Relaxed structures from a DFT study of a Si dangling bond (backed by two Si and one O) near the interface of SiO2 on Si(001)

They can include metastable forms and reference structures, such as a clean host or a free molecule. Learned potentials proposed many of the starting structures, and made any amorphous part.

A reaction's end (H8O87Si166), relaxed in r2SCAN:
261
Lattice="12.1738 0 0 0 12.1738 0 -0.3008 0.1299 29.8115" pbc="T T T"
O 5.979 6.068 0.095
Si 9.367 11.248 0.096
O 3.817 1.385 0.203
Si 2.469 8.945 0.395
Si 2.267 0.92 0.532
O 10.426 10.089 0.467
Si 4.49 5.549 0.631
Si 11.735 7.675 0.625
Si 7.122 10.563 0.619
Si 5.296 1.917 0.691
Si 11.915 3.907 0.722
Si 7.466 6.616 0.668
Si 9.566 3.282 0.881
O 9.883 0.306 0.994
Si 2.33 10.978 1.672
Si 3.525 7.337 1.817
Si 6.121 0.076 1.916
Si 1.122 2.432 1.94
Si 7.21 8.588 1.926
Si 10.914 9.431 1.913
Si 8.42 4.963 2.027
Si 12.109 5.866 1.975
Si 4.829 3.733 2.062
Si 9.668 1.392 2.206
Si 4.181 11.557 3.139
Si 5.332 8.008 3.234
Si 0.522 10.415 3.155
Si 2.926 3.138 3.308
Si 1.771 6.639 3.252
Si 9.048 9.092 3.322
Si 7.813 0.686 3.425
Si 11.587 1.78 3.439
Si 6.65 4.282 3.403
Si 10.254 5.552 3.379
Si 1.13 8.548 4.536
Si 3.552 1.218 4.555
Si 5.999 6.177 4.635
Si 4.758 9.802 4.623
Si 10.882 3.676 4.686
Si 2.371 4.916 4.716
Si 8.448 10.96 4.662
Si -0.042 12.108 4.715
Si 7.212 2.479 4.78
Si 9.659 7.342 4.752
Si 1.785 0.608 6.011
Si 5.338 1.833 6.013
Si 0.526 4.304 6.04
Si 4.208 5.528 6.033
Si 11.528 7.97 6.014
Si 2.935 9.155 5.967
Si 6.601 10.367 6.005
Si 10.267 11.556 6.04
Si 9.071 3.071 6.072
Si 7.807 6.735 6.053
Si 9.674 1.228 7.392
Si 1.148 2.454 7.362
Si 4.782 3.675 7.375
Si 8.435 4.902 7.407
Si -0.068 6.134 7.386
Si 3.573 7.353 7.373
Si 7.21 8.559 7.404
Si 10.883 9.755 7.413
Si 2.362 10.965 7.376
Si 5.991 12.194 7.373
Si 7.827 0.638 8.729
Si 11.499 1.856 8.738
Si 2.961 3.079 8.733
Si 10.275 5.521 8.744
Si 1.759 6.725 8.743
Si 4.176 11.573 8.743
Si 6.606 4.27 8.752
Si 5.394 7.938 8.763
Si 9.046 9.145 8.769
Si 0.535 10.393 8.753
Si -0.071 0.053 10.113
Si 3.566 1.247 10.086
Si 7.236 2.458 10.111
Si 10.901 3.692 10.101
Si 2.378 4.898 10.108
Si 5.991 6.091 10.127
Si 9.641 7.304 10.131
Si 1.128 8.548 10.089
Si 4.79 9.767 10.114
Si 8.438 10.998 10.099
Si 5.393 1.846 11.444
Si 2.954 9.138 11.44
Si 1.75 0.662 11.477
Si 9.067 3.101 11.463
Si 0.571 4.277 11.467
Si 4.177 5.492 11.518
Si 7.818 6.676 11.504
Si 11.483 7.926 11.454
Si 6.613 10.399 11.463
Si 10.262 11.628 11.454
Si 5.997 0.055 12.832
Si 9.684 1.298 12.825
Si -0.031 6.101 12.806
Si 3.54 7.347 12.85
Si 7.19 8.547 12.784
Si 10.836 9.768 12.764
Si 2.338 10.963 12.764
Si 1.189 2.484 12.889
Si 4.812 3.636 12.854
Si 8.45 4.862 12.915
Si 8.993 9.194 14.114
Si 0.506 10.329 14.084
Si 4.14 11.556 14.137
Si 7.831 0.751 14.166
Si 11.503 1.903 14.215
Si 10.36 5.508 14.185
Si 1.743 6.694 14.243
Si 5.378 7.98 14.168
Si 3.049 3.012 14.289
Si 6.589 4.22 14.283
Si 9.724 7.399 15.432
Si 8.357 11.057 15.43
Si -0.098 12.151 15.421
Si 5.984 6.161 15.487
Si 1.066 8.548 15.546
Si 3.589 1.105 15.64
Si 10.931 3.713 15.642
Si 2.506 4.894 15.603
Si 4.776 9.785 15.556
Si 7.17 2.396 15.767
Si 7.948 6.594 16.653
Si 10.264 11.431 16.706
Si 1.769 0.102 16.816
Si 2.833 9.355 16.826
Si 6.44 10.931 16.787
Si 8.912 3.56 16.915
Si 0.686 4.331 16.936
Si 11.269 8.459 16.866
Si 5.547 1.054 17.001
Si 4.31 5.579 17.01
O 8.314 5.075 17.144
O 10.748 9.959 17.217
O 2.319 10.822 17.338
O 0.407 5.781 17.625
H 4.794 4.353 17.716
O 7.84 7.632 17.907
O 9.861 0.215 17.967
O 1.23 0.757 18.215
O 1.043 3.349 18.195
O 3.062 8.426 18.171
O 6.876 10.163 18.184
O 11.385 7.878 18.391
O 9.279 3.157 18.46
H 10.487 0.356 18.685
Si 4.136 7.294 18.657
Si 7.019 8.677 18.817
Si 11.747 6.387 18.867
Si 1.578 2.09 19.05
O 5.528 8.077 18.972
O 10.395 5.54 19.061
Si 4.617 1.352 19.199
O 3.188 2.167 19.236
Si 9.69 4.205 19.63
O 4.36 12.021 19.805
H 11.599 10.014 19.98
O 3.714 6.663 20.103
O 5.604 2.161 20.201
O 0.492 6.42 20.179
O 7.835 8.811 20.204
O 0.78 1.986 20.459
O 10.785 3.471 20.533
O 8.404 4.667 20.461
H 11.798 10.541 20.465
H 2.156 11.018 20.563
O 6.053 5.714 20.811
Si 3.486 11.4 21.042
O 10.573 0.896 21.065
O 7.986 1.478 21.052
O 8.716 11.149 21.118
Si 11.531 2.219 21.19
H 2.065 8.576 21.347
Si 4.672 6.351 21.381
Si 6.546 2.042 21.511
Si 7.258 4.938 21.543
Si 8.119 9.7 21.525
Si 9.099 0.453 21.617
Si 0.567 6.931 21.705
O 4.184 10.087 21.679
O 11.33 7.65 22.037
O 1.824 7.906 21.99
O 6.735 3.52 22.137
O 3.35 0.354 22.195
O 5.058 7.696 22.182
O 3.982 5.239 22.329
O 6.712 9.829 22.302
O 9.196 9.032 22.509
O 5.864 1.074 22.63
O 0.748 5.634 22.648
Si 5.231 9.248 22.578
O 11.748 2.614 22.742
O 7.767 5.851 22.782
O 9.044 0.558 23.231
Si 4.34 1.135 23.204
O 3.897 2.68 23.166
O 9.957 4.559 23.209
Si 10.397 8.234 23.209
Si 3.867 4.227 23.583
Si 10.981 3.496 23.868
Si 8.953 5.651 23.863
O 9.754 7.032 24.094
Si 1.063 5.279 24.187
O 11.29 9.15 24.212
O 4.981 9.422 24.178
O 2.445 4.478 24.298
O 11.29 0.23 24.454
Si 9.839 0.926 24.58
O 4.245 0.442 24.672
O 5.037 4.501 24.677
O 10.078 2.512 24.773
O -0.103 4.298 24.751
O 1.692 11.99 24.948
O 1.127 6.648 25.026
O 4.804 7.043 25.116
O 8.392 5.117 25.271
Si 5.432 8.497 25.435
O 7.059 8.482 25.587
Si 0.217 12.153 25.598
Si 3.083 12.269 25.748
Si 11.176 9.374 25.823
O 9.037 0.41 25.86
Si 4.942 5.614 25.852
O 9.582 9.422 26.08
O -0.246 10.745 26.292
Si 1.111 7.367 26.471
O 2.256 8.511 26.488
O 0.312 1.313 26.555
O 11.858 8.13 26.625
Si 8.068 9.252 26.606
O 2.908 1.388 26.718
Si 7.744 5.068 26.742
O 6.275 5.739 26.746
O 3.304 10.996 26.714
O 3.669 5.256 26.76
O 7.442 10.734 26.812
O 4.816 8.966 26.862
O 7.451 3.543 27.171
Si 3.32 9.469 27.24
Si 8.267 12.079 27.167
Si 1.557 1.923 27.447
O 1.75 3.544 27.605
O 1.376 6.202 27.587
O 7.267 1.026 27.742
Si 2.472 5.003 27.806
O 8.727 5.859 27.764
O 8.17 8.456 28.006
O 9.323 11.721 28.34
Si 7.284 2.506 28.391
Si 8.739 7.144 28.786
O 3.02 9.374 28.83
O 1.273 1.205 28.874
H -0.158 4.277 29.125
O 5.893 2.603 29.231
H 6.031 10.475 29.19
O 8.562 2.789 29.334
O 3.159 5.151 29.269
O 10.271 7.418 29.313
O 0.672 8.453 29.804

A reaction's end (H8O87Si166), relaxed in HSE06:
261
Lattice="12.1738 0 0 0 12.1738 0 -0.3008 0.1299 29.8115" pbc="T T T"
O 0.977 8.326 0.027
O 5.983 6.075 0.125
Si 9.379 11.259 0.127
O 3.824 1.368 0.255
Si 2.47 8.952 0.418
O 10.438 10.107 0.508
Si 2.272 0.914 0.563
Si 4.494 5.551 0.643
Si 11.735 7.68 0.648
Si 7.136 10.568 0.648
Si 5.301 1.904 0.729
Si 7.471 6.622 0.683
Si 11.913 3.907 0.762
Si 9.568 3.289 0.925
O 9.877 0.321 1.024
Si 2.331 10.976 1.704
Si 3.527 7.338 1.832
Si 7.214 8.59 1.947
Si 10.919 9.433 1.941
Si 6.124 0.068 1.952
Si 1.123 2.429 1.966
Si 12.108 5.872 2
Si 4.829 3.735 2.077
Si 8.421 4.974 2.053
Si 9.666 1.396 2.24
Si 5.332 8.009 3.248
Si 0.525 10.413 3.183
Si 4.181 11.553 3.163
Si 2.927 3.14 3.324
Si 1.774 6.641 3.269
Si 9.048 9.091 3.344
Si 6.648 4.285 3.419
Si 10.255 5.558 3.4
Si 7.812 0.685 3.454
Si 11.591 1.778 3.462
Si 3.552 1.219 4.568
Si 5.997 6.18 4.647
Si 1.133 8.545 4.554
Si 4.757 9.799 4.641
Si 10.882 3.678 4.698
Si 2.37 4.916 4.729
Si 8.448 10.957 4.682
Si -0.043 12.106 4.735
Si 7.208 2.483 4.797
Si 9.658 7.343 4.772
Si 1.786 0.609 6.022
Si 5.334 1.835 6.024
Si 0.525 4.306 6.049
Si 4.206 5.529 6.043
Si 11.528 7.971 6.026
Si 2.934 9.153 5.981
Si 6.599 10.366 6.018
Si 9.069 3.074 6.081
Si 7.803 6.736 6.063
Si 10.265 11.555 6.055
Si 9.67 1.23 7.398
Si 1.145 2.455 7.367
Si 4.777 3.676 7.382
Si 8.43 4.903 7.413
Si -0.071 6.134 7.392
Si 3.569 7.352 7.381
Si 7.206 8.558 7.412
Si 10.882 9.755 7.422
Si 2.36 10.965 7.382
Si 5.987 12.195 7.379
Si 7.823 0.64 8.73
Si 11.495 1.859 8.739
Si 2.957 3.079 8.737
Si 10.271 5.522 8.745
Si 1.753 6.725 8.745
Si 4.173 11.574 8.745
Si 6.601 4.272 8.754
Si 5.389 7.938 8.767
Si 9.043 9.144 8.77
Si 0.532 10.396 8.756
Si -0.076 0.056 10.11
Si 3.561 1.247 10.086
Si 7.231 2.46 10.108
Si 10.896 3.693 10.099
Si 2.37 4.898 10.106
Si 5.985 6.092 10.126
Si 9.635 7.304 10.129
Si 1.121 8.548 10.085
Si 4.784 9.767 10.11
Si 8.434 10.999 10.093
Si 5.389 1.847 11.438
Si 11.476 7.926 11.446
Si 2.946 9.138 11.431
Si 10.256 11.63 11.445
Si 1.742 0.665 11.472
Si 9.06 3.105 11.457
Si 0.563 4.277 11.464
Si 4.167 5.495 11.509
Si 7.813 6.677 11.499
Si 6.609 10.4 11.451
Si 9.677 1.3 12.81
Si 4.8 3.639 12.838
Si -0.04 6.103 12.797
Si 3.527 7.348 12.838
Si 7.183 8.55 12.77
Si 10.828 9.769 12.75
Si 2.329 10.963 12.751
Si 5.996 12.226 12.818
Si 1.182 2.486 12.882
Si 8.441 4.863 12.909
Si 5.368 7.981 14.145
Si 8.985 9.203 14.097
Si 0.497 10.324 14.069
Si 4.135 11.556 14.11
Si 7.828 0.751 14.151
Si 11.49 1.907 14.2
Si 10.351 5.512 14.174
Si 1.732 6.695 14.231
Si 3.043 3.017 14.275
Si 6.571 4.226 14.265
Si 9.705 7.407 15.414
Si 8.366 11.064 15.42
Si -0.101 12.151 15.396
Si 5.966 6.166 15.468
Si 1.052 8.546 15.535
Si 4.765 9.786 15.523
Si 3.586 1.101 15.605
Si 10.919 3.716 15.628
Si 2.5 4.899 15.588
Si 7.142 2.396 15.734
Si 7.925 6.604 16.632
Si 6.429 10.929 16.75
Si 10.283 11.428 16.697
Si 1.774 0.1 16.784
Si 2.83 9.352 16.803
Si 8.877 3.568 16.87
Si 0.682 4.327 16.918
Si 11.249 8.455 16.852
Si 5.53 1.045 16.977
Si 4.3 5.584 16.998
O 8.286 5.079 17.101
O 10.754 9.956 17.252
O 2.32 10.821 17.298
O 0.392 5.777 17.6
H 4.788 4.35 17.681
H 10.042 0.135 17.871
O 7.82 7.637 17.888
O 3.066 8.416 18.133
O 6.861 10.162 18.146
O 1.26 0.765 18.178
O 1.056 3.346 18.169
O 9.202 3.123 18.412
O 11.342 7.847 18.373
Si 4.128 7.295 18.653
Si 11.705 6.347 18.838
Si 7.004 8.685 18.799
Si 1.589 2.09 19.025
O 10.368 5.468 18.981
O 5.519 8.081 18.96
Si 4.611 1.333 19.19
O 3.198 2.173 19.225
Si 9.653 4.157 19.585
H 11.575 9.675 19.68
O 4.335 12.017 19.802
O 3.724 6.644 20.092
O 5.64 2.112 20.169
O 0.398 6.357 20.172
O 7.829 8.848 20.175
O 0.775 1.969 20.422
O 8.404 4.654 20.446
O 10.738 3.388 20.463
O 11.939 10.041 20.492
H 11.68 10.965 20.507
H 2.148 11.027 20.599
O 6.077 5.738 20.803
O 10.605 0.841 21.127
O 8.012 1.459 21.076
Si 3.479 11.406 21.062
Si 11.53 2.192 21.161
O 8.723 11.14 21.169
Si 4.686 6.354 21.369
H 1.19 9.009 21.388
Si 6.557 2.017 21.495
Si 7.259 4.924 21.528
Si 8.11 9.685 21.529
Si 9.115 0.44 21.668
Si 0.502 6.97 21.662
O 4.216 10.133 21.714
O 1.544 8.19 21.766
O 6.722 3.505 22.093
O 11.192 7.443 22.086
O 3.357 0.38 22.2
O 5.024 7.701 22.182
O 4.028 5.227 22.318
O 6.713 9.793 22.312
O 9.173 8.99 22.498
O 5.874 1.065 22.623
O 0.958 5.741 22.6
Si 5.222 9.245 22.592
O 11.762 2.659 22.687
O 7.751 5.802 22.793
Si 4.356 1.136 23.211
O 3.937 2.685 23.188
O 9.962 4.58 23.214
Si 10.336 8.17 23.226
O 9.056 0.58 23.277
Si 3.915 4.234 23.583
Si 11.02 3.531 23.832
Si 8.925 5.623 23.888
Si 1.147 5.332 24.14
O 9.649 7.034 24.162
O 11.268 9.089 24.19
O 4.989 9.407 24.195
O 2.499 4.495 24.299
O 11.317 0.243 24.465
Si 9.88 0.959 24.606
O 4.26 0.445 24.68
O -0.05 4.365 24.657
O 5.078 4.523 24.676
O 10.158 2.54 24.767
O 1.195 6.674 25.017
O 1.716 11.993 24.954
O 4.806 7.05 25.17
O 8.383 5.053 25.288
Si 5.437 8.506 25.466
O 7.06 8.504 25.622
Si 0.242 12.137 25.601
Si 11.188 9.341 25.799
Si 3.101 12.273 25.757
O 9.092 0.47 25.906
Si 4.96 5.609 25.87
O 9.603 9.41 26.088
O -0.224 10.712 26.249
Si 1.142 7.362 26.47
O 2.268 8.518 26.529
O 0.336 1.275 26.587
O 11.879 8.107 26.607
Si 8.092 9.263 26.62
O 2.924 1.386 26.732
O 3.308 11.004 26.73
Si 7.752 5.058 26.766
O 3.699 5.207 26.775
O 6.291 5.738 26.762
O 7.497 10.758 26.815
O 4.821 8.989 26.887
O 7.45 3.548 27.226
Si 8.311 12.101 27.191
Si 3.326 9.484 27.268
Si 1.575 1.907 27.468
O 1.76 3.528 27.63
O 1.404 6.185 27.571
O 7.299 1.031 27.773
Si 2.492 4.985 27.811
O 8.736 5.871 27.768
O 8.19 8.469 28.021
Si 7.295 2.503 28.434
O 9.346 11.731 28.375
Si 8.747 7.151 28.794
O 1.297 1.199 28.899
O 3.021 9.398 28.858
H -0.165 4.269 29.163
H 6.047 10.485 29.219
O 5.904 2.574 29.272
O 3.169 5.159 29.276
O 10.27 7.42 29.342
O 8.564 2.802 29.38

A reaction's end (H8O87Si166), relaxed in HSE06:
261
Lattice="12.1738 0 0 0 12.1738 0 -0.3008 0.1299 29.8115" pbc="T T T"
O 0.967 8.334 0.03
O 5.98 6.084 0.129
Si 9.367 11.265 0.133
O 3.819 1.381 0.249
Si 2.462 8.957 0.417
O 10.43 10.116 0.511
Si 2.267 0.927 0.565
Si 4.49 5.562 0.648
Si 5.297 1.919 0.721
Si 7.465 6.629 0.695
Si 11.726 7.688 0.653
Si 7.126 10.574 0.655
Si 11.909 3.915 0.764
Si 9.563 3.299 0.925
O 9.868 0.331 1.022
Si 2.327 10.985 1.701
Si 3.521 7.347 1.834
Si 6.118 0.081 1.948
Si 10.912 9.441 1.945
Si 1.119 2.439 1.97
Si 12.102 5.879 2.003
Si 7.207 8.598 1.954
Si 4.824 3.743 2.078
Si 8.416 4.98 2.06
Si 9.661 1.406 2.239
Si 0.522 10.42 3.182
Si 4.176 11.562 3.161
Si 2.924 3.148 3.326
Si 1.769 6.647 3.271
Si 5.325 8.015 3.253
Si 9.043 9.098 3.348
Si 6.642 4.291 3.423
Si 10.251 5.564 3.405
Si 7.807 0.693 3.453
Si 11.585 1.784 3.462
Si 3.548 1.226 4.568
Si 1.128 8.553 4.554
Si 4.751 9.807 4.641
Si 10.879 3.683 4.7
Si 2.367 4.923 4.732
Si 5.991 6.186 4.651
Si 8.442 10.965 4.681
Si -0.047 12.112 4.734
Si 7.205 2.489 4.799
Si 9.653 7.35 4.775
Si 1.782 0.615 6.021
Si 5.332 1.838 6.025
Si 4.203 5.535 6.046
Si 11.524 7.977 6.027
Si 2.929 9.161 5.981
Si 6.594 10.372 6.017
Si 9.067 3.078 6.082
Si 0.523 4.31 6.051
Si 7.799 6.742 6.066
Si 10.261 11.56 6.052
Si 9.668 1.233 7.396
Si 1.143 2.458 7.368
Si 4.777 3.68 7.383
Si 8.43 4.908 7.413
Si 12.098 6.138 7.391
Si 3.564 7.359 7.382
Si 7.202 8.566 7.413
Si 10.877 9.761 7.421
Si 2.356 10.972 7.383
Si 5.983 12.198 7.38
Si 7.821 0.639 8.728
Si 11.492 1.86 8.738
Si 2.957 3.078 8.737
Si 10.268 5.525 8.747
Si 1.748 6.73 8.744
Si 4.17 11.578 8.747
Si 6.602 4.274 8.753
Si 5.385 7.946 8.767
Si 9.041 9.15 8.771
Si 0.527 10.403 8.755
Si -0.081 0.06 10.113
Si 3.559 1.247 10.093
Si 7.23 2.456 10.104
Si 10.89 3.69 10.098
Si 2.365 4.899 10.098
Si 5.987 6.097 10.118
Si 9.636 7.311 10.128
Si 1.118 8.557 10.082
Si 4.782 9.773 10.116
Si 8.435 11.004 10.098
Si 5.394 1.845 11.441
Si 11.476 7.938 11.446
Si 2.939 9.145 11.431
Si 1.737 0.664 11.476
Si 9.056 3.094 11.456
Si 0.562 4.269 11.456
Si 4.166 5.496 11.492
Si 7.812 6.685 11.493
Si 6.61 10.404 11.455
Si 10.255 11.634 11.455
Si 9.672 1.298 12.829
Si 4.79 3.642 12.825
Si -0.034 6.103 12.774
Si 3.537 7.347 12.819
Si 7.195 8.558 12.774
Si 10.832 9.776 12.764
Si 2.32 10.965 12.761
Si 6.001 12.227 12.829
Si 1.171 2.481 12.887
Si 8.429 4.86 12.887
Si 10.347 5.506 14.127
Si 5.369 7.993 14.133
Si 8.99 9.217 14.114
Si 0.496 10.327 14.096
Si 4.134 11.559 14.111
Si 7.824 0.753 14.181
Si 11.487 1.903 14.223
Si 6.552 4.245 14.247
Si 1.751 6.671 14.202
Si 3.042 3.004 14.267
Si 9.714 7.379 15.371
Si -0.115 12.147 15.449
Si 5.961 6.184 15.458
Si 1.087 8.507 15.507
Si 4.777 9.794 15.518
Si 8.374 11.067 15.473
Si 3.582 1.097 15.612
Si 10.893 3.748 15.61
Si 2.498 4.88 15.577
Si 7.114 2.439 15.726
H 9.603 1.411 16.311
Si 7.926 6.642 16.609
Si 1.784 0.078 16.801
Si 11.299 8.342 16.808
Si 2.848 9.328 16.784
Si 6.417 10.95 16.769
Si 10.304 11.341 16.782
Si 8.841 3.627 16.864
Si 0.674 4.294 16.896
Si 5.521 1.067 16.985
Si 4.304 5.562 16.985
H 9.695 1.395 17.059
O 8.258 5.133 17.137
O 10.796 9.84 17.124
O 2.322 10.786 17.282
O 0.439 5.722 17.634
H 4.81 4.334 17.666
O 7.85 7.723 17.827
O 1.026 3.263 18.111
O 3.096 8.404 18.127
O 1.312 0.698 18.232
O 6.802 10.191 18.184
O 11.373 7.791 18.343
O 10.078 12.037 18.254
O 9.16 3.158 18.404
Si 4.154 7.276 18.635
Si 11.726 6.31 18.842
Si 7.012 8.704 18.787
O 5.555 8.031 18.949
Si 1.583 2.063 19.029
O 10.379 5.454 18.992
H 10.477 11.582 18.998
Si 4.594 1.347 19.201
O 3.189 2.203 19.24
Si 9.642 4.154 19.588
O 4.3 12.031 19.809
O 3.718 6.707 20.117
O 5.626 2.116 20.186
O 0.409 6.323 20.187
O 7.834 8.838 20.169
O 0.764 1.976 20.424
O 10.716 3.37 20.464
O 8.405 4.668 20.46
H 2.123 11.003 20.614
O 6.069 5.731 20.814
O 7.994 1.456 21.101
H 2.406 7.95 21.066
O 8.728 11.135 21.141
Si 3.454 11.4 21.066
O 10.591 0.845 21.158
Si 11.52 2.185 21.168
Si 4.693 6.357 21.385
Si 6.543 2.021 21.513
Si 7.261 4.927 21.542
Si 8.116 9.686 21.516
Si 9.104 0.431 21.671
Si 0.54 6.953 21.661
O 1.714 8.055 21.724
O 4.213 10.12 21.695
O 6.72 3.512 22.108
O 11.33 7.663 22.063
O 3.337 0.362 22.216
O 5.026 7.705 22.196
O 3.991 5.239 22.31
O 6.719 9.797 22.302
O 9.186 9.004 22.489
O 5.848 1.08 22.642
O 0.795 5.696 22.641
Si 5.229 9.257 22.591
O 11.762 2.661 22.693
O 7.756 5.82 22.797
Si 4.326 1.144 23.218
O 3.893 2.692 23.178
O 9.962 4.576 23.203
Si 10.381 8.233 23.221
O 9.027 0.52 23.285
Si 3.871 4.24 23.576
Si 10.997 3.513 23.836
Si 8.949 5.644 23.874
O 9.729 7.034 24.098
Si 1.077 5.311 24.173
O 11.256 9.155 24.227
O 4.994 9.424 24.191
O 2.456 4.509 24.287
O 11.299 0.248 24.481
Si 9.847 0.937 24.603
O 4.235 0.463 24.691
O 10.097 2.524 24.736
O -0.089 4.321 24.714
O 5.04 4.53 24.663
O 1.139 6.664 25.033
O 1.692 12.003 24.976
O 4.803 7.061 25.155
O 8.409 5.108 25.288
Si 5.431 8.515 25.463
O 7.054 8.51 25.629
Si 0.219 12.159 25.625
Si 11.171 9.375 25.838
Si 3.081 12.284 25.771
O 9.068 0.46 25.911
Si 4.945 5.618 25.858
O 9.585 9.42 26.119
O -0.25 10.746 26.299
Si 1.121 7.375 26.479
O 2.257 8.524 26.511
O 0.317 1.308 26.595
O 11.867 8.134 26.629
Si 8.07 9.273 26.641
O 2.908 1.397 26.746
O 6.283 5.734 26.739
O 3.297 11.011 26.735
Si 7.753 5.075 26.757
O 3.683 5.231 26.767
O 7.466 10.764 26.832
O 4.807 8.992 26.881
O 7.461 3.56 27.21
Si 8.288 12.106 27.2
Si 3.312 9.487 27.262
Si 1.56 1.928 27.477
O 1.753 3.549 27.633
O 1.395 6.205 27.584
O 7.286 1.047 27.776
Si 2.485 5.005 27.815
O 8.72 5.888 27.775
O 8.162 8.478 28.042
Si 7.29 2.523 28.428
O 9.327 11.734 28.379
Si 8.734 7.161 28.808
O 1.282 1.219 28.907
O 3.006 9.392 28.851
H -0.17 4.278 29.165
H 6.038 10.489 29.225
O 5.897 2.599 29.264
O 3.171 5.172 29.275
O 10.26 7.432 29.345
O 8.556 2.821 29.377
